Relaxed structures: P63/mmc Zn(0001) on F-43m ZnSe(110)

15 cells of Zn(0001) on 4 of ZnSe(110), with [11-20] along [1-10]; the film is strained by +1.3% and −0.8% in the plane and −0.7% along its normal. The learned potential PET-MAD placed the film on the substrate, for up to three pairs of terminations. DFT then relaxed up to 6 Å on each side of the interface, with the rest of the substrate held and the rest of the film rigid, and the same atoms of each slab alone.

The interface (Se40Zn115), relaxed in r2SCAN+rVV10:
155
Lattice="-7.9828 0 0 -3.9914 -11.2894 0 0 0 43.2" pbc="T T F"
Se -7.986 -6.933 6.643
Se -3.995 -6.933 6.643
Se -7.986 -1.288 6.643
Se -3.995 -1.288 6.643
Zn -9.983 -8.054 7.275
Zn -5.992 -8.054 7.275
Zn -5.992 -2.409 7.275
Zn -2 -2.409 7.275
Zn -7.982 -5.657 8.712
Zn -3.991 -5.657 8.712
Zn -7.982 -0.012 8.712
Zn -3.991 -0.012 8.712
Se -9.979 -9.882 8.813
Se -5.988 -9.882 8.813
Se -5.988 -4.237 8.813
Se -1.996 -4.237 8.813
Zn -9.977 -8.457 10.811
Zn -5.986 -8.457 10.811
Se -7.982 -7.038 10.768
Se -3.991 -7.038 10.768
Zn -5.986 -2.812 10.811
Zn -1.994 -2.812 10.811
Se -7.982 -1.393 10.768
Se -3.991 -1.393 10.768
Se -9.979 -9.878 12.781
Se -5.987 -9.878 12.781
Zn -7.983 -5.645 12.781
Zn -3.991 -5.645 12.781
Se -5.987 -4.234 12.781
Se -1.996 -4.234 12.781
Zn -3.991 0 12.781
Zn 0 0 12.781
Zn -9.979 -8.467 14.777
Zn -5.987 -8.467 14.777
Se -7.983 -7.056 14.777
Se -3.991 -7.056 14.777
Zn -5.987 -2.822 14.777
Zn -1.996 -2.822 14.777
Se -7.983 -1.411 14.777
Se -3.991 -1.411 14.777
Se -9.979 -9.878 16.773
Se -5.987 -9.878 16.773
Zn -7.983 -5.645 16.773
Zn -3.991 -5.645 16.773
Se -5.987 -4.234 16.773
Se -1.996 -4.234 16.773
Zn -3.991 0 16.773
Zn 0 0 16.773
Zn -9.979 -8.467 18.768
Zn -5.987 -8.467 18.768
Se -7.983 -7.056 18.768
Se -3.991 -7.056 18.768
Zn -5.987 -2.822 18.768
Zn -1.996 -2.822 18.768
Se -7.983 -1.411 18.768
Se -3.991 -1.411 18.768
Se -9.995 -9.939 20.703
Se -5.977 -9.94 20.7
Zn -7.986 -5.607 20.724
Zn -3.993 -5.636 20.788
Se -5.989 -4.214 20.755
Se -1.999 -4.212 20.76
Zn -7.986 -0.062 20.814
Zn -3.995 -0.033 20.804
Zn -10.05 -8.483 22.621
Zn -5.925 -8.487 22.619
Se -7.986 -7.184 22.591
Zn -6.018 -2.771 22.726
Zn -1.977 -2.775 22.739
Se -3.998 -7.035 22.808
Se -3.998 -1.415 22.841
Se -7.989 -1.343 22.919
Zn -7.986 -5.612 24.349
Se -9.936 -9.79 24.643
Se -6.054 -9.801 24.635
Se -6.019 -4.3 24.611
Se -1.982 -4.315 24.619
Zn -4.006 -5.69 24.93
Zn -4.006 -0.018 24.875
Zn -4.001 -11.15 24.986
Zn -9.355 -8.396 26.803
Zn -6.651 -8.41 26.799
Zn -9.326 -3.829 27.089
Zn -6.687 -3.84 27.087
Zn -8.005 -1.612 27.171
Zn -8.003 -6.199 27.291
Zn -5.353 -6.187 27.304
Zn -2.684 -6.199 27.318
Zn -5.324 -1.599 27.283
Zn -2.704 -1.608 27.283
Zn -10.684 -10.657 27.426
Zn -5.334 -10.654 27.431
Zn -4.017 -8.401 27.44
Zn -8.006 -10.613 27.494
Zn -4.012 -3.865 27.476
Zn -9.338 -5.38 29.505
Zn -6.688 -5.381 29.528
Zn -9.348 -9.879 29.63
Zn -6.677 -9.872 29.625
Zn -10.643 -7.643 29.645
Zn -5.385 -7.646 29.647
Zn -8.014 -3.144 29.611
Zn -5.383 -3.138 29.628
Zn -2.666 -3.134 29.637
Zn -1.36 -0.892 29.64
Zn -4.024 -9.906 29.699
Zn -8.019 -7.644 29.675
Zn -4.025 -5.408 29.671
Zn -6.69 -0.889 29.651
Zn -4.025 -0.894 29.691
Zn -10.669 -10.661 31.939
Zn -8.008 -10.661 31.939
Zn -5.347 -10.661 31.939
Zn -9.338 -8.404 31.939
Zn -6.677 -8.404 31.939
Zn -4.016 -8.404 31.939
Zn -8.008 -6.146 31.939
Zn -5.347 -6.146 31.939
Zn -2.686 -6.146 31.939
Zn -9.338 -3.888 31.939
Zn -6.677 -3.888 31.939
Zn -4.016 -3.888 31.939
Zn -8.008 -1.63 31.939
Zn -5.347 -1.63 31.939
Zn -2.686 -1.63 31.939
Zn -9.344 -9.912 34.223
Zn -6.683 -9.912 34.223
Zn -4.022 -9.912 34.223
Zn -10.675 -7.654 34.223
Zn -8.014 -7.654 34.223
Zn -5.353 -7.654 34.223
Zn -9.344 -5.397 34.223
Zn -6.683 -5.397 34.223
Zn -4.022 -5.397 34.223
Zn -8.014 -3.139 34.223
Zn -5.353 -3.139 34.223
Zn -2.692 -3.139 34.223
Zn -6.683 -0.881 34.223
Zn -4.023 -0.881 34.223
Zn -1.361 -0.881 34.223
Zn -10.682 -10.662 36.591
Zn -8.021 -10.662 36.591
Zn -5.361 -10.662 36.591
Zn -9.352 -8.405 36.591
Zn -6.691 -8.405 36.591
Zn -4.03 -8.405 36.591
Zn -8.021 -6.147 36.591
Zn -5.361 -6.147 36.591
Zn -2.7 -6.147 36.591
Zn -9.352 -3.889 36.591
Zn -6.691 -3.889 36.591
Zn -4.03 -3.889 36.591
Zn -8.021 -1.631 36.591
Zn -5.361 -1.631 36.591
Zn -2.7 -1.631 36.591

The strained slab of P63/mmc Zn(0001) alone (Zn75), relaxed in r2SCAN+rVV10:
75
Lattice="-7.9828 0 0 -3.9914 -11.2894 0 0 0 22.4" pbc="T T F"
Zn -10.68 -10.641 6.554
Zn -8.018 -10.641 6.554
Zn -5.358 -10.641 6.554
Zn -9.349 -8.383 6.554
Zn -6.688 -8.383 6.554
Zn -4.027 -8.383 6.554
Zn -8.018 -6.125 6.554
Zn -5.358 -6.125 6.554
Zn -2.697 -6.125 6.554
Zn -9.349 -3.867 6.554
Zn -6.688 -3.867 6.554
Zn -4.027 -3.867 6.554
Zn -8.018 -1.609 6.554
Zn -5.358 -1.609 6.554
Zn -2.697 -1.609 6.554
Zn -9.345 -9.894 8.922
Zn -6.685 -9.894 8.922
Zn -4.024 -9.894 8.922
Zn -10.676 -7.636 8.922
Zn -8.015 -7.636 8.922
Zn -5.354 -7.636 8.922
Zn -9.345 -5.379 8.922
Zn -6.685 -5.379 8.922
Zn -4.024 -5.379 8.922
Zn -8.015 -3.121 8.922
Zn -5.354 -3.121 8.922
Zn -2.693 -3.121 8.922
Zn -6.685 -0.863 8.922
Zn -4.024 -0.863 8.922
Zn -1.363 -0.863 8.922
Zn -10.671 -10.647 11.194
Zn -8.01 -10.647 11.194
Zn -5.349 -10.647 11.194
Zn -9.34 -8.389 11.194
Zn -6.679 -8.389 11.194
Zn -4.018 -8.389 11.194
Zn -8.01 -6.131 11.194
Zn -5.349 -6.131 11.194
Zn -2.688 -6.131 11.194
Zn -9.34 -3.873 11.194
Zn -6.679 -3.873 11.194
Zn -4.018 -3.873 11.194
Zn -8.01 -1.615 11.194
Zn -5.349 -1.615 11.194
Zn -2.688 -1.615 11.194
Zn -9.346 -9.898 13.478
Zn -6.685 -9.898 13.478
Zn -4.025 -9.898 13.478
Zn -10.677 -7.64 13.478
Zn -8.016 -7.64 13.478
Zn -5.355 -7.64 13.478
Zn -9.346 -5.382 13.478
Zn -6.685 -5.382 13.478
Zn -4.024 -5.382 13.478
Zn -8.016 -3.124 13.478
Zn -5.355 -3.124 13.478
Zn -2.694 -3.124 13.478
Zn -6.685 -0.866 13.478
Zn -4.024 -0.866 13.478
Zn -1.363 -0.866 13.478
Zn -10.684 -10.648 15.846
Zn -8.024 -10.648 15.846
Zn -5.363 -10.648 15.846
Zn -9.354 -8.39 15.846
Zn -6.693 -8.39 15.846
Zn -4.032 -8.39 15.846
Zn -8.024 -6.132 15.846
Zn -5.363 -6.132 15.846
Zn -2.702 -6.132 15.846
Zn -6.693 -3.874 15.846
Zn -4.032 -3.874 15.846
Zn -1.371 -3.874 15.846
Zn -8.024 -1.616 15.846
Zn -5.363 -1.616 15.846
Zn -2.702 -1.616 15.846
